Relaxed point defects in In2CdGeN4 (I-42m)

Each is one defect in a periodic cell, named by the atoms that it adds and removes. Nearby atoms may have rearranged, and its site needn't be the most stable one. Unless it was free, the lattice is the bulk crystal's, which may come from another functional.

One N vacancy (Cd8Ge8In16N31, charge +3), relaxed in r2SCAN:
63
Lattice="-9.9396 0 0 0 -9.9396 0 -4.9698 -4.9698 9.2716" pbc="T T T"
Ge -2.484 -7.459 0.01
Ge -7.459 -2.484 0.01
Cd -4.932 -0.002 -0.001
N -3.551 -8.532 1.105
N -6.425 -6.422 1.138
N -1.4 -6.35 1.077
N -3.573 -3.572 1.084
N -8.535 -3.549 1.104
N -6.351 -1.403 1.082
N -1.437 -1.435 1.127
In -2.508 -9.961 2.317
In -4.946 -7.474 2.321
In -7.471 -4.941 2.324
In -2.51 -4.94 2.326
In -9.962 -2.508 2.318
In -4.937 -2.509 2.328
In -7.301 -10.166 2.519
In -10.163 -7.297 2.521
N -8.891 -11.029 3.539
N -3.901 -11.018 3.546
N -11.025 -8.89 3.534
N -6.044 -8.849 3.548
N -8.846 -6.042 3.547
N -3.904 -6.048 3.519
N -11.019 -3.904 3.545
N -6.047 -3.899 3.523
Cd -2.525 -7.434 4.646
Ge -4.973 -4.974 4.629
Cd -7.437 -2.524 4.65
Cd -2.484 -2.484 4.63
Ge -4.96 -9.953 4.656
Ge -9.929 -9.931 4.66
Cd -7.451 -7.45 4.66
Ge -9.948 -4.962 4.655
N -11.02 -11.015 5.735
N -6.059 -11.018 5.735
N -8.858 -8.858 5.74
N -3.904 -8.837 5.727
N -11.018 -6.062 5.732
N -6.045 -6.042 5.735
N -8.845 -3.902 5.732
N -3.891 -3.892 5.719
In -9.88 -12.408 6.898
In -4.978 -12.442 6.914
In -12.41 -9.874 6.894
In -4.981 -7.45 6.949
In -12.437 -4.979 6.912
In -7.451 -4.981 6.95
In -7.449 -9.933 6.96
In -9.932 -7.451 6.96
N -11.324 -13.523 8.142
N -13.523 -11.319 8.139
N -6.349 -13.496 8.197
N -8.531 -11.353 8.182
N -11.358 -8.528 8.18
N -6.376 -8.524 8.168
N -8.528 -6.374 8.171
N -13.498 -6.341 8.199
Ge -12.198 -12.196 9.007
Cd -5.118 -5.115 9.147
Cd -9.915 -9.913 9.242
Cd -4.972 -9.898 9.268
Ge -7.465 -7.467 9.263

One N vacancy (Cd8Ge8In16N31, charge +1), relaxed in r2SCAN:
63
Lattice="-9.9396 0 0 0 -9.9396 0 -4.9698 -4.9698 9.2716" pbc="T T T"
Cd -9.941 -9.939 0.032
Ge -2.475 -7.466 0.012
Cd -0.009 -4.959 0.011
Ge -7.467 -2.473 0.014
Ge -2.48 -2.481 0.009
Cd -4.958 -0.01 0.016
N -3.561 -8.536 1.102
N -6.379 -6.379 1.113
N -1.374 -6.41 1.11
N -8.54 -3.558 1.103
N -3.558 -3.556 1.113
N -6.41 -1.375 1.109
N -1.406 -1.403 1.12
In -7.53 -9.896 2.284
In -2.495 -9.942 2.331
In -9.883 -7.535 2.273
In -4.956 -7.465 2.329
In -7.463 -4.954 2.329
In -2.468 -4.982 2.316
In -9.941 -2.491 2.333
In -4.983 -2.468 2.321
N -8.867 -11.011 3.547
N -3.903 -11.012 3.543
N -11.009 -8.864 3.537
N -6.078 -8.866 3.508
N -8.862 -6.082 3.504
N -3.894 -6.043 3.526
N -11.012 -3.903 3.541
N -6.049 -3.889 3.531
Cd -7.451 -12.419 4.628
Ge -4.995 -9.939 4.625
Cd -7.457 -7.458 4.649
Cd -2.474 -7.444 4.605
Ge -9.94 -4.998 4.622
Ge -4.97 -4.968 4.627
Cd -2.488 -2.488 4.62
Ge -9.939 -9.938 4.654
N -11.027 -11.021 5.743
N -6.053 -11.013 5.744
N -3.905 -8.837 5.712
N -11.016 -6.057 5.735
N -6.047 -6.045 5.728
N -8.858 -3.917 5.723
N -3.892 -3.891 5.727
N -8.867 -8.862 5.753
In -9.919 -12.43 6.931
In -4.974 -12.432 6.935
In -12.43 -9.901 6.923
In -12.432 -4.98 6.927
In -7.454 -9.937 6.963
In -9.937 -7.45 6.964
In -4.975 -7.445 6.956
In -7.444 -4.976 6.957
N -11.35 -13.524 8.173
N -6.346 -13.516 8.199
N -8.528 -11.362 8.18
N -13.505 -11.339 8.165
N -11.363 -8.521 8.183
N -6.376 -8.527 8.18
N -8.528 -6.374 8.182
N -13.517 -6.34 8.199
Ge -12.343 -12.341 9.192
Cd -9.92 -9.917 9.26

One N vacancy (Cd8Ge8In16N31, charge +2, atomic moments summing to 0.6 μB), relaxed in r2SCAN:
63
Lattice="-9.9396 0 0 0 -9.9396 0 -4.9698 -4.9698 9.2716" pbc="T T T"
Ge -2.48 -7.463 0.012
Cd -0.01 -4.943 0.004
Ge -7.464 -2.479 0.013
Ge -2.487 -2.487 0.002
Cd -4.945 -0.009 0.01
N -3.557 -8.536 1.104
N -6.393 -6.391 1.121
N -1.386 -6.384 1.095
N -8.539 -3.555 1.103
N -3.564 -3.561 1.103
N -6.385 -1.389 1.098
N -1.419 -1.418 1.124
In -2.505 -9.954 2.327
In -4.948 -7.469 2.327
In -2.484 -4.966 2.323
In -7.467 -4.945 2.328
In -9.955 -2.504 2.326
In -4.964 -2.484 2.327
In -7.44 -10.006 2.38
In -9.997 -7.445 2.372
N -8.883 -11.025 3.548
N -3.903 -11.016 3.548
N -11.023 -8.881 3.544
N -6.062 -8.856 3.524
N -8.855 -6.065 3.52
N -3.898 -6.045 3.524
N -11.017 -3.904 3.546
N -6.048 -3.893 3.529
Ge -4.984 -9.947 4.637
Cd -2.494 -7.438 4.618
Ge -9.945 -4.988 4.634
Ge -4.971 -4.97 4.628
Cd -7.444 -2.496 4.631
Cd -2.487 -2.488 4.627
Ge -9.937 -9.937 4.663
Cd -7.454 -7.452 4.655
N -11.026 -11.021 5.744
N -6.06 -11.016 5.74
N -8.863 -8.861 5.748
N -3.908 -8.835 5.716
N -11.017 -6.062 5.735
N -6.046 -6.043 5.732
N -8.85 -3.913 5.722
N -3.892 -3.892 5.725
In -9.896 -12.423 6.913
In -4.979 -12.436 6.923
In -12.422 -9.885 6.906
In -12.434 -4.982 6.919
In -7.452 -9.934 6.963
In -9.934 -7.451 6.963
In -4.978 -7.443 6.955
In -7.445 -4.978 6.956
N -13.517 -11.326 8.148
N -11.334 -13.525 8.155
N -6.346 -13.506 8.2
N -8.531 -11.359 8.182
N -11.362 -8.526 8.182
N -6.377 -8.524 8.174
N -8.528 -6.374 8.176
N -13.508 -6.339 8.202
Ge -12.27 -12.269 9.097
Cd -9.912 -9.911 9.251
Cd -5.028 -5.025 9.251

One Cd vacancy (Cd7Ge8In16N32, charge -2), relaxed in r2SCAN:
63
Lattice="-9.9396 0 0 0 -9.9396 0 -4.9698 -4.9698 9.2716" pbc="T T T"
Ge -7.437 -7.439 0.024
Ge -2.498 -2.5 0.024
N -8.485 -8.482 1.102
N -3.576 -8.509 1.09
N -1.426 -6.361 1.092
N -6.345 -6.343 1.108
N -8.509 -3.574 1.089
N -3.593 -3.592 1.11
N -1.454 -1.452 1.102
N -6.361 -1.425 1.092
In -7.5 -9.936 2.236
In -2.437 -9.937 2.236
In -9.936 -7.499 2.237
In -9.937 -2.436 2.235
In -4.973 -7.459 2.328
In -7.459 -4.973 2.329
In -2.477 -4.963 2.33
In -4.962 -2.476 2.331
N -8.853 -11.023 3.525
N -3.875 -10.987 3.52
N -11.024 -8.851 3.527
N -6.06 -8.885 3.52
N -8.887 -6.06 3.52
N -3.894 -6.043 3.548
N -10.99 -3.875 3.519
N -6.044 -3.892 3.548
Cd -7.452 -12.423 4.648
Ge -9.936 -9.938 4.608
Ge -4.966 -9.937 4.634
Cd -12.425 -7.451 4.648
Cd -7.454 -7.453 4.606
Ge -9.937 -4.968 4.633
Cd -2.481 -2.48 4.606
Ge -4.966 -4.968 4.656
N -11.013 -11.014 5.714
N -6.02 -11.032 5.742
N -8.861 -8.861 5.714
N -3.917 -8.842 5.746
N -6.054 -6.054 5.737
N -11.032 -6.019 5.743
N -8.842 -3.915 5.744
N -3.88 -3.88 5.736
In -9.93 -12.429 6.932
In -12.427 -9.932 6.933
In -7.447 -9.945 6.932
In -9.944 -7.449 6.932
In -4.966 -12.469 7.026
In -4.969 -7.406 7.029
In -12.467 -4.966 7.027
In -7.406 -4.969 7.027
N -11.33 -13.476 8.172
N -6.425 -13.45 8.156
N -13.477 -11.332 8.171
N -8.559 -11.316 8.155
N -11.317 -8.559 8.154
N -6.4 -8.545 8.172
N -13.453 -6.421 8.161
N -8.544 -6.399 8.171
Ge -7.465 -12.41 9.241
Ge -12.407 -7.466 9.24
Cd -9.938 -9.937 9.263
Cd -4.968 -9.938 9.262
Cd -9.937 -4.968 9.262

One Ge vacancy (Cd8Ge7In16N32, charge -4), relaxed in r2SCAN:
63
Lattice="-9.9396 0 0 0 -9.9396 0 -4.9698 -4.9698 9.2716" pbc="T T T"
Ge -7.458 -7.46 0.012
Ge -2.481 -2.483 0.013
Cd -9.938 -9.943 0.059
N -8.519 -8.522 1.125
N -3.578 -8.533 1.067
N -6.365 -6.367 1.097
N -1.407 -6.363 1.066
N -8.53 -3.586 1.055
N -3.574 -3.576 1.098
N -6.354 -1.411 1.052
N -1.419 -1.422 1.125
In -4.949 -7.46 2.307
In -7.458 -4.951 2.302
In -2.481 -4.992 2.306
In -4.992 -2.484 2.301
In -7.491 -9.981 2.361
In -2.445 -9.913 2.369
In -9.968 -7.497 2.368
In -9.901 -2.45 2.363
N -8.769 -11.111 3.488
N -3.923 -11.023 3.51
N -6.019 -8.865 3.51
N -11.119 -8.761 3.499
N -8.859 -6.02 3.512
N -3.901 -6.04 3.538
N -11.017 -3.923 3.51
N -6.036 -3.906 3.533
Cd -12.415 -12.417 4.631
Cd -7.479 -12.401 4.615
Ge -4.971 -9.945 4.636
Cd -12.407 -7.473 4.632
Cd -7.466 -7.469 4.631
Ge -9.938 -4.971 4.637
Ge -4.971 -4.971 4.637
N -6.039 -6.037 5.739
N -3.906 -3.903 5.74
N -11.143 -11.132 5.775
N -6.029 -11.023 5.756
N -3.922 -8.86 5.758
N -8.75 -8.74 5.778
N -11.02 -6.02 5.76
N -8.858 -3.914 5.755
In -9.975 -12.382 6.897
In -12.394 -9.977 6.905
In -7.498 -9.905 6.9
In -9.903 -7.488 6.908
In -4.952 -12.419 6.965
In -4.992 -7.461 6.965
In -7.461 -4.988 6.965
In -12.42 -4.948 6.966
N -8.519 -11.363 8.147
N -11.361 -8.521 8.141
N -11.349 -13.518 8.21
N -6.367 -13.514 8.174
N -13.526 -11.35 8.217
N -6.362 -8.531 8.21
N -13.511 -6.37 8.171
N -8.53 -6.354 8.218
Cd -9.941 -9.94 9.204
Cd -9.939 -14.903 9.269
Ge -7.456 -12.424 9.263
Cd -4.976 -9.94 9.27
Ge -12.419 -7.463 9.258

One Ge vacancy (Cd8Ge7In16N32, charge -3, atomic moments summing to 0.7 μB), loosely relaxed in r2SCAN:
63
Lattice="-9.9396 0 0 0 -9.9396 0 -4.9698 -4.9698 9.2716" pbc="T T T"
Cd -9.95 -9.93 0.032
Ge -7.455 -7.447 0.009
Cd -9.939 -4.967 0.001
Ge -2.494 -2.485 0.008
Cd -4.976 -0.004 0.002
N -8.542 -8.505 1.111
N -3.582 -8.529 1.064
N -6.37 -6.361 1.103
N -1.412 -6.359 1.066
N -3.579 -3.571 1.102
N -8.538 -3.55 1.096
N -6.393 -1.404 1.098
N -1.436 -1.398 1.111
In -7.457 -9.885 2.335
In -4.95 -7.45 2.305
In -7.464 -4.961 2.313
In -2.492 -4.992 2.306
In -9.995 -2.486 2.333
In -4.981 -2.479 2.313
In -2.458 -9.893 2.374
In -9.987 -7.484 2.376
N -8.663 -11.219 3.399
N -3.922 -11.017 3.517
N -11.067 -8.815 3.52
N -6.013 -8.846 3.528
N -8.864 -6.019 3.517
N -3.906 -6.037 3.544
N -11.036 -3.928 3.527
N -6.044 -3.897 3.538
Cd -2.491 -12.417 4.644
Ge -4.963 -9.937 4.644
Cd -12.397 -7.483 4.601
Cd -7.462 -7.449 4.645
Ge -9.944 -4.978 4.643
Ge -4.973 -4.968 4.648
Cd -7.423 -12.457 4.709
N -11.089 -11.129 5.725
N -8.753 -8.792 5.722
N -6.042 -6.033 5.749
N -3.908 -3.899 5.748
N -6.024 -11.016 5.76
N -3.904 -8.858 5.757
N -11.024 -6.035 5.756
N -8.867 -3.916 5.761
In -9.982 -12.388 6.912
In -12.356 -9.978 6.872
In -7.492 -9.9 6.91
In -9.903 -7.523 6.871
In -4.946 -12.411 6.977
In -4.984 -7.465 6.961
In -12.417 -4.957 6.961
In -7.471 -4.995 6.976
N -8.527 -11.353 8.146
N -11.355 -13.52 8.215
N -6.377 -13.504 8.165
N -13.504 -11.324 8.203
N -11.36 -8.52 8.152
N -6.361 -8.527 8.214
N -13.518 -6.364 8.175
N -8.557 -6.376 8.203
Cd -9.942 -9.939 9.216
Ge -7.462 -12.418 9.257
Ge -12.43 -7.451 9.259

One In vacancy (Cd8Ge8In15N32, charge -3), loosely relaxed in r2SCAN:
63
Lattice="-9.9396 0 0 0 -9.9396 0 -4.9698 -4.9698 9.2716" pbc="T T T"
Ge -7.447 -7.49 0.014
Ge -2.483 -7.423 0.018
Ge -2.468 -2.488 -0.001
Cd -9.943 -9.818 0.095
Cd -9.929 -5.089 0.089
N -8.49 -8.532 1.069
N -3.583 -8.546 1.083
N -6.35 -6.365 1.082
N -1.446 -6.367 1.068
N -8.532 -3.573 1.085
N -3.549 -3.552 1.109
N -6.386 -1.417 1.106
N -1.402 -1.396 1.087
In -7.51 -9.892 2.295
In -2.435 -9.889 2.332
In -4.966 -7.455 2.321
In -7.501 -5.024 2.329
In -2.427 -5.018 2.299
In -9.936 -2.486 2.307
In -4.97 -2.486 2.312
N -8.85 -11.039 3.546
N -3.906 -11.006 3.521
N -6.058 -8.86 3.541
N -3.88 -6.048 3.543
N -11.026 -3.868 3.549
N -6.035 -3.904 3.52
N -11.017 -8.907 3.555
N -8.862 -5.999 3.555
Cd -7.582 -7.464 4.519
Cd -12.296 -7.446 4.522
Cd -2.497 -12.413 4.622
Ge -9.972 -9.946 4.616
Ge -4.967 -9.927 4.632
Ge -9.902 -4.963 4.619
Ge -4.969 -4.983 4.633
Cd -7.44 -2.494 4.621
N -6.036 -11.016 5.739
N -3.883 -8.839 5.716
N -6.056 -6.069 5.715
N -3.902 -3.892 5.74
N -11.026 -11.045 5.751
N -8.868 -8.899 5.752
N -11.007 -6.01 5.752
N -8.85 -3.863 5.754
In -12.422 -9.93 6.931
In -9.936 -7.455 6.922
In -4.969 -7.455 6.947
In -7.451 -4.979 6.932
In -9.938 -12.423 6.951
In -4.968 -12.424 6.98
In -7.446 -9.941 6.97
In -12.43 -4.97 6.967
N -11.319 -13.51 8.148
N -6.413 -13.495 8.149
N -13.46 -11.354 8.148
N -8.555 -11.341 8.153
N -11.345 -8.52 8.161
N -6.354 -8.54 8.182
N -13.522 -6.371 8.181
N -8.527 -6.389 8.163
Cd -9.927 -9.926 9.27
Ge -12.434 -7.452 9.268
Cd -9.948 -4.982 9.269

One In vacancy (Cd8Ge8In15N32, charge -2, atomic moments summing to 0.7 μB), loosely relaxed in r2SCAN:
63
Lattice="-9.9396 0 0 0 -9.9396 0 -4.9698 -4.9698 9.2716" pbc="T T T"
Ge -2.476 -7.425 0.022
Ge -7.47 -2.479 0
Cd -4.969 -0.015 0.004
Cd -9.969 -9.84 0.076
Cd -9.94 -5.071 0.073
N -8.446 -8.578 1.024
N -3.579 -8.545 1.083
N -6.35 -6.362 1.087
N -1.433 -6.368 1.07
N -8.542 -3.565 1.087
N -3.56 -3.552 1.103
N -6.392 -1.41 1.108
N -1.411 -1.397 1.092
In -7.487 -9.919 2.33
In -2.437 -9.886 2.335
In -4.957 -7.457 2.319
In -7.471 -4.987 2.303
In -2.444 -5.02 2.284
In -9.947 -2.482 2.31
In -4.967 -2.481 2.314
N -3.904 -11.005 3.521
N -6.051 -8.858 3.54
N -3.887 -6.044 3.538
N -11.032 -3.881 3.534
N -6.042 -3.894 3.527
N -8.858 -11.038 3.55
N -11.018 -8.896 3.558
N -8.783 -5.974 3.608
Cd -12.32 -7.451 4.521
Ge -9.972 -9.942 4.62
Ge -4.963 -9.929 4.635
Cd -7.535 -7.485 4.576
Ge -9.946 -4.967 4.623
Ge -4.97 -4.979 4.63
Cd -7.446 -2.49 4.632
Cd -2.498 -2.474 4.616
N -11.022 -11.05 5.748
N -6.039 -11.013 5.738
N -3.885 -8.833 5.716
N -6.057 -6.063 5.719
N -11.018 -6.029 5.749
N -8.862 -3.894 5.739
N -3.903 -3.89 5.736
N -8.868 -8.901 5.754
In -9.941 -12.429 6.95
In -12.419 -9.925 6.92
In -9.94 -7.463 6.928
In -7.452 -4.981 6.944
In -4.97 -12.42 6.971
In -7.445 -9.943 6.974
In -4.971 -7.455 6.952
In -12.437 -4.975 6.955
N -6.408 -13.493 8.148
N -8.552 -11.354 8.148
N -13.466 -11.343 8.142
N -11.33 -13.524 8.157
N -11.357 -8.518 8.165
N -6.36 -8.534 8.18
N -13.529 -6.356 8.191
N -8.534 -6.389 8.162
Ge -12.399 -12.419 9.261
Cd -9.922 -9.926 9.253
Ge -7.445 -7.457 9.27

One interstitial N atom (Cd8Ge8In16N33, charge +1, atomic moments summing to 1.5 μB), loosely relaxed in r2SCAN:
65
Lattice="-9.9396 0 0 0 -9.9396 0 -4.9698 -4.9698 9.2716" pbc="T T T"
Cd -9.933 -4.978 0.017
N -8.019 -8.509 1.142
N -3.55 -8.538 1.098
N -6.271 -6.303 1.076
N -1.473 -6.321 1.084
N -8.525 -3.556 1.091
N -3.585 -3.557 1.092
N -6.339 -1.432 1.088
N -1.451 -1.446 1.125
N -9.297 -8.668 1.164
In -2.492 -9.951 2.329
In -4.933 -7.449 2.321
In -7.444 -4.968 2.295
In -2.529 -4.924 2.327
In -9.93 -2.478 2.307
In -4.953 -2.51 2.335
In -7.297 -10.095 2.473
In -10.24 -7.315 2.535
N -8.871 -11.006 3.542
N -3.89 -11.032 3.547
N -8.866 -6.046 3.513
N -11.014 -3.884 3.519
N -6.05 -3.905 3.543
N -11.118 -8.873 3.643
N -5.989 -8.851 3.572
N -3.89 -6.037 3.555
Cd -12.41 -12.423 4.639
Cd -7.45 -7.456 4.603
Ge -9.939 -4.951 4.619
Cd -7.428 -2.496 4.646
Ge -4.933 -9.955 4.665
Ge -9.94 -9.926 4.652
Cd -2.555 -7.427 4.723
Ge -4.971 -4.97 4.652
N -11.003 -11.021 5.735
N -6.032 -11.024 5.741
N -8.844 -8.851 5.725
N -6.046 -6.061 5.735
N -11.005 -6.033 5.72
N -8.841 -3.895 5.687
N -3.886 -3.887 5.74
N -3.892 -8.881 5.774
In -9.866 -12.409 6.885
In -12.396 -9.927 6.94
In -7.435 -9.932 6.941
In -4.982 -7.482 6.948
In -9.929 -7.444 6.931
In -12.404 -4.952 6.941
In -7.483 -4.987 6.909
In -4.956 -12.429 6.964
N -11.251 -13.489 8.103
N -6.418 -13.489 8.118
N -8.517 -11.34 8.147
N -11.339 -8.512 8.149
N -13.479 -6.378 8.147
N -13.467 -11.346 8.183
N -6.375 -8.541 8.187
N -8.526 -6.383 8.161
Cd -5.19 -5.188 9.031
Ge -12.192 -12.289 9.138
Cd -9.886 -9.89 9.208
Ge -7.466 -12.424 9.256
Ge -12.412 -7.457 9.263
Ge -7.474 -7.475 9.27
Cd -9.914 -4.977 9.265

One interstitial N atom (Cd8Ge8In16N33, charge +3), loosely relaxed in r2SCAN:
65
Lattice="-9.9396 0 0 0 -9.9396 0 -4.9698 -4.9698 9.2716" pbc="T T T"
N -6.415 -6.418 1.047
N -3.528 -3.531 1.047
N -8.551 -8.555 1.062
N -3.536 -8.552 1.088
N -1.392 -6.408 1.086
N -8.555 -3.541 1.079
N -6.403 -1.388 1.078
N -1.389 -1.393 1.063
In -5.056 -7.609 2.167
In -7.628 -5.071 2.152
In -2.334 -4.887 2.164
In -4.874 -2.317 2.152
In -7.488 -9.938 2.298
In -2.448 -9.949 2.299
In -9.936 -7.498 2.299
In -9.946 -2.458 2.299
N -5.029 -4.918 2.684
N -4.229 -5.718 3.356
N -5.795 -4.147 3.428
N -8.872 -11.013 3.514
N -3.874 -11.019 3.533
N -10.999 -8.886 3.515
N -6.06 -8.866 3.531
N -8.866 -6.071 3.532
N -11.02 -3.885 3.531
Ge -9.934 -9.95 4.635
Ge -4.968 -9.945 4.61
Cd -7.463 -7.469 4.626
Ge -9.94 -4.976 4.609
Cd -12.417 -2.484 4.628
Cd -7.573 -12.311 4.741
Cd -12.284 -7.601 4.766
Ge -4.972 -4.972 5.049
N -11.017 -11.025 5.72
N -6.047 -11.035 5.698
N -8.859 -8.868 5.721
N -3.891 -8.859 5.703
N -11.026 -6.055 5.702
N -8.85 -3.897 5.698
N -6.097 -6.109 5.863
N -3.836 -3.849 5.866
In -9.948 -12.416 6.948
In -7.469 -9.938 6.949
In -4.996 -12.368 7.016
In -12.408 -9.962 6.953
In -9.924 -7.477 6.954
In -4.943 -7.526 7.016
In -12.358 -5.004 7.018
In -7.517 -4.951 7.013
N -11.321 -13.503 8.165
N -6.387 -13.5 8.163
N -8.533 -11.353 8.163
N -13.501 -11.332 8.168
N -6.383 -8.563 8.166
N -11.347 -8.539 8.163
N -13.493 -6.393 8.162
N -8.553 -6.384 8.168
Ge -12.452 -12.461 9.23
Cd -9.94 -9.944 9.239
Cd -4.975 -9.946 9.232
Ge -7.423 -7.431 9.232
Cd -9.936 -4.968 9.233
Cd -4.969 -4.976 9.23
Ge -7.457 -12.427 9.253
Ge -12.42 -7.465 9.252

One interstitial N atom (Cd8Ge8In16N33, charge -1), loosely relaxed in r2SCAN:
65
Lattice="-9.9396 0 0 0 -9.9396 0 -4.9698 -4.9698 9.2716" pbc="T T T"
Cd -9.935 -4.951 0.014
Ge -7.461 -2.491 0.005
Ge -2.516 -2.506 0.02
N -7.95 -8.836 0.552
N -3.563 -8.521 1.099
N -6.335 -6.304 1.086
N -1.443 -6.332 1.091
N -3.586 -3.594 1.091
N -8.543 -3.545 1.124
N -6.345 -1.459 1.104
N -1.481 -1.475 1.177
N -9.046 -8.918 1.426
In -2.493 -9.921 2.344
In -4.981 -7.449 2.311
In -7.461 -4.957 2.327
In -2.511 -4.957 2.338
In -4.948 -2.511 2.322
In -7.439 -10.062 2.378
In -10.069 -7.406 2.398
In -9.944 -2.478 2.37
N -3.902 -11.025 3.54
N -6.059 -8.874 3.514
N -8.884 -6.03 3.534
N -3.91 -6.047 3.55
N -6.027 -3.907 3.542
N -8.866 -11.081 3.647
N -11.107 -8.837 3.627
N -11.04 -3.895 3.561
Ge -9.947 -9.905 4.631
Ge -4.971 -9.939 4.625
Cd -7.474 -7.454 4.593
Cd -12.434 -12.422 4.666
Cd -12.45 -7.385 4.701
Ge -9.949 -4.96 4.655
Ge -4.967 -4.971 4.664
Cd -7.383 -2.504 4.656
N -11.027 -10.98 5.713
N -8.863 -8.836 5.74
N -3.921 -8.838 5.709
N -6.066 -6.058 5.729
N -8.8 -3.917 5.69
N -6.021 -11.009 5.754
N -11.029 -6.001 5.787
N -3.891 -3.898 5.771
In -9.799 -12.342 6.797
In -12.42 -9.88 6.896
In -7.429 -9.905 6.939
In -4.984 -7.46 6.944
In -4.941 -12.416 6.995
In -9.941 -7.429 6.961
In -7.468 -4.986 6.96
In -12.418 -4.9 7.079
N -11.147 -13.369 7.989
N -13.47 -11.264 8.144
N -8.491 -11.313 8.147
N -6.389 -13.491 8.167
N -11.356 -8.518 8.16
N -6.38 -8.516 8.189
N -13.514 -6.408 8.159
N -8.545 -6.368 8.207
Ge -12.224 -12.3 9.089
Cd -9.92 -9.916 9.211
Cd -5.151 -5.139 9.191
Cd -9.996 -14.857 9.262
Ge -7.462 -12.408 9.268

One interstitial N atom (Cd8Ge8In16N33, charge -3), loosely relaxed in r2SCAN:
65
Lattice="-9.9396 0 0 0 -9.9396 0 -4.9698 -4.9698 9.2716" pbc="T T T"
Cd -9.934 -9.912 0.019
Ge -7.433 -7.479 0.034
Ge -2.471 -7.519 0.04
Cd -5 -4.979 0.019
Ge -7.393 -2.503 0.041
Cd -5.016 -9.898 0.054
N -1.182 -3.791 0.661
N -8.518 -8.533 1.135
N -3.644 -8.501 1.128
N -6.38 -6.394 1.135
N -3.762 -3.487 1.059
N -6.411 -1.33 1.129
N -1.485 -1.209 1.059
N -1.378 -6.591 1.18
N -8.323 -3.596 1.18
In -2.369 -4.879 2.112
In -10.034 -2.604 2.111
In -2.538 -9.89 2.324
In -5.021 -2.436 2.325
In -7.5 -9.949 2.391
In -9.913 -7.505 2.426
In -4.964 -7.412 2.39
In -7.408 -4.999 2.426
N -8.952 -11.089 3.481
N -3.823 -5.961 3.48
N -3.904 -11.008 3.567
N -11.069 -8.888 3.594
N -6.057 -8.855 3.584
N -8.827 -6.085 3.633
N -11.005 -3.907 3.621
N -6.024 -3.844 3.594
Ge -9.996 -10.021 4.624
Cd -2.48 -7.389 4.62
Ge -4.891 -4.917 4.624
Cd -7.522 -2.491 4.621
Cd -2.468 -2.505 4.598
Ge -4.969 -9.942 4.668
Ge -9.941 -4.972 4.686
Cd -7.415 -7.497 4.847
N -6.054 -11.042 5.738
N -8.936 -8.978 5.71
N -3.869 -8.857 5.737
N -5.934 -5.977 5.709
N -11.039 -11.086 5.764
N -10.991 -6.083 5.784
N -8.83 -3.922 5.783
N -3.826 -3.874 5.764
In -4.983 -12.461 6.938
In -12.391 -9.93 6.938
In -9.91 -12.453 6.979
In -7.454 -9.96 6.983
In -9.828 -7.478 6.987
In -4.95 -7.457 6.982
In -7.434 -5.084 6.985
In -12.398 -5.003 6.98
N -6.901 -8.01 7.427
N -6.394 -13.522 8.138
N -13.444 -11.409 8.13
N -11.33 -8.52 8.138
N -11.355 -13.497 8.181
N -8.513 -11.367 8.217
N -13.484 -6.4 8.219
N -8.645 -6.266 8.282
Cd -14.742 -10.111 9.226
Ge -7.394 -7.517 9.257

One interstitial N atom (Cd8Ge8In16N33, charge +2, atomic moments summing to 0.7 μB), loosely relaxed in r2SCAN:
65
Lattice="-9.9396 0 0 0 -9.9396 0 -4.9698 -4.9698 9.2716" pbc="T T T"
Cd -9.928 -4.958 0.01
Cd -4.935 -0.003 -0.001
N -9.255 -8.684 1.123
N -8.061 -8.562 1.074
N -3.541 -8.537 1.102
N -6.312 -6.327 1.1
N -1.448 -6.326 1.08
N -3.58 -3.567 1.09
N -8.526 -3.549 1.098
N -6.332 -1.429 1.082
N -1.449 -1.445 1.128
In -2.494 -9.953 2.328
In -4.925 -7.456 2.319
In -7.451 -4.949 2.309
In -2.528 -4.922 2.329
In -9.937 -2.484 2.313
In -4.941 -2.517 2.334
In -7.26 -10.167 2.53
In -10.277 -7.264 2.583
N -8.872 -11.019 3.55
N -3.891 -11.027 3.545
N -8.862 -6.042 3.527
N -3.894 -6.038 3.549
N -11.016 -3.887 3.526
N -6.047 -3.901 3.545
N -11.083 -8.873 3.617
N -6 -8.847 3.564
Cd -12.412 -12.421 4.639
Cd -7.447 -7.454 4.623
Ge -9.944 -4.944 4.634
Ge -4.936 -9.952 4.66
Ge -9.923 -9.928 4.661
Cd -2.556 -7.419 4.72
Ge -4.971 -4.971 4.652
Cd -7.425 -2.513 4.665
N -11.005 -11.016 5.731
N -6.039 -11.015 5.738
N -8.842 -8.848 5.734
N -6.046 -6.054 5.742
N -11.008 -6.037 5.724
N -8.848 -3.891 5.705
N -3.885 -3.886 5.737
N -3.889 -8.867 5.753
In -9.867 -12.399 6.889
In -4.957 -12.423 6.943
In -12.392 -9.901 6.917
In -4.984 -7.49 6.936
In -9.929 -7.443 6.941
In -12.41 -4.955 6.934
In -7.49 -4.988 6.911
In -7.438 -9.931 6.953
N -11.265 -13.49 8.116
N -6.395 -13.492 8.13
N -13.476 -11.321 8.156
N -8.515 -11.344 8.163
N -11.341 -8.515 8.158
N -6.372 -8.536 8.186
N -13.483 -6.374 8.152
N -8.527 -6.38 8.169
Cd -5.235 -5.24 8.979
Ge -12.174 -12.224 9.078
Cd -9.894 -9.894 9.218
Ge -7.457 -12.429 9.262
Ge -12.414 -7.458 9.267
Ge -7.476 -7.479 9.27
